Relaxed structures from a DFT study of the aqueous cleavage of the Si-N bond of Si(OH)2F-NHSiH3 (a cluster model of silicon nitride) by acid hydrolysis with H3O⁺; 3 further explicit waters

They can include metastable forms and fragments. Learned potentials proposed many of the starting structures.

The reactants' complex (1 F, 15 H, 1 N, 6 O and 2 Si atoms, charge +1, singlet), relaxed in B3LYP-D4 in a continuum of water:
25
pbc="F F F"
O 1.806 -0.35 1.449
Si 1.624 0.909 0.492
O 0.448 1.954 0.745
F 3.001 1.719 0.43
N 1.467 0.321 -1.224
Si 0.753 1.49 -2.461
O -0.223 -1.914 -1.222
O -1.936 -1.35 0.853
O -0.091 -1.373 2.853
O -2.017 1.347 1.133
H 1.058 -0.738 2.024
H -0.532 1.711 0.901
H 2.385 -0.015 -1.557
H -0.684 1.553 -2.149
H 1.03 0.882 -3.775
H 1.45 2.773 -2.266
H -0.643 -2.046 -2.089
H 0.266 -2.737 -1.052
H -1.396 -1.608 0.067
H -2.725 -1.913 0.842
H -2.094 0.37 0.989
H -0.848 -1.41 2.216
H -0.38 -0.78 3.565
H -2.583 1.756 0.46
H 0.864 -0.549 -1.226

The products' complex (1 F, 15 H, 1 N, 6 O and 2 Si atoms, charge +1, singlet), relaxed in B3LYP-D4 in a continuum of water:
25
pbc="F F F"
O -2.46 0.288 0.326
Si -2.034 0.758 -1.157
O -1.541 -0.409 -2.155
F -3.332 1.403 -1.857
N 1.031 1.354 1.052
Si 2.721 1.798 0.513
O 0.769 -1.428 0.937
O 0.915 -1.299 -1.793
O -1.864 -2.177 1.223
O -0.933 1.956 -0.945
H -2.288 -0.637 0.64
H -0.612 -0.779 -2.055
H 0.785 1.74 1.973
H 2.766 3.271 0.48
H 3.63 1.218 1.518
H 2.872 1.189 -0.82
H 1.374 -1.975 1.461
H 0.309 1.688 0.377
H 0.958 -1.434 -0.815
H -0.56 2.408 -1.719
H 1.078 -2.172 -2.183
H -2.148 -2.916 0.661
H -2.206 -2.382 2.109
H -0.139 -1.772 1.115
H 0.909 0.309 1.111

An intermediate (1 F, 15 H, 1 N, 6 O and 2 Si atoms, charge +1, singlet), relaxed in B3LYP-D4 in a continuum of water:
25
pbc="F F F"
O 0.336 0.008 2.962
Si 0.89 0.508 1.476
O 0.392 1.972 0.829
F 2.326 1.163 2.102
N -0.782 -0.25 0.759
Si -1.254 -1.911 1.308
O -0.855 2.289 -1.55
O -0.629 0.227 -2.953
O 1.702 -0.56 0.472
O 0.991 -1.415 -1.984
H 0.933 0.181 3.704
H 1.004 2.709 0.976
H -1.534 0.404 1.009
H -2.06 -1.756 2.533
H -2.062 -2.505 0.221
H -0.032 -2.701 1.535
H 0.055 -0.462 -2.531
H -0.747 -0.213 -0.267
H -0.408 2.2 -0.668
H -0.29 0.499 -3.824
H -1.79 2.462 -1.354
H 2.668 -0.525 0.541
H 1.286 -1.132 -1.079
H 0.575 -2.284 -1.868
H -0.716 1.09 -2.348

An intermediate (1 F, 15 H, 1 N, 6 O and 2 Si atoms, charge +1, singlet), relaxed in B3LYP-D4 in a continuum of water:
25
pbc="F F F"
O -0.449 -2.286 -0.12
Si 0.485 -0.945 -0.322
O 0.545 0.294 0.745
F 1.477 -0.87 -1.611
N 1.881 -1.828 0.686
Si 1.678 -1.876 2.494
O -0.919 2.553 0.255
O -0.82 -0.162 -1.392
O -2.914 0.694 -0.135
O -0.182 2.186 -2.429
H -1.305 -2.316 -0.572
H 0.001 1.109 0.61
H 1.996 -2.781 0.316
H 0.24 -1.986 2.792
H 2.277 -0.64 3.026
H 2.41 -3.07 2.967
H -0.658 2.7 -0.68
H -0.731 3.379 0.727
H 2.771 -1.359 0.47
H -0.547 0.675 -1.875
H -1.693 0.075 -0.92
H -3.149 0.179 0.653
H -2.419 1.476 0.199
H -0.715 2.487 -3.184
H 0.742 2.312 -2.699
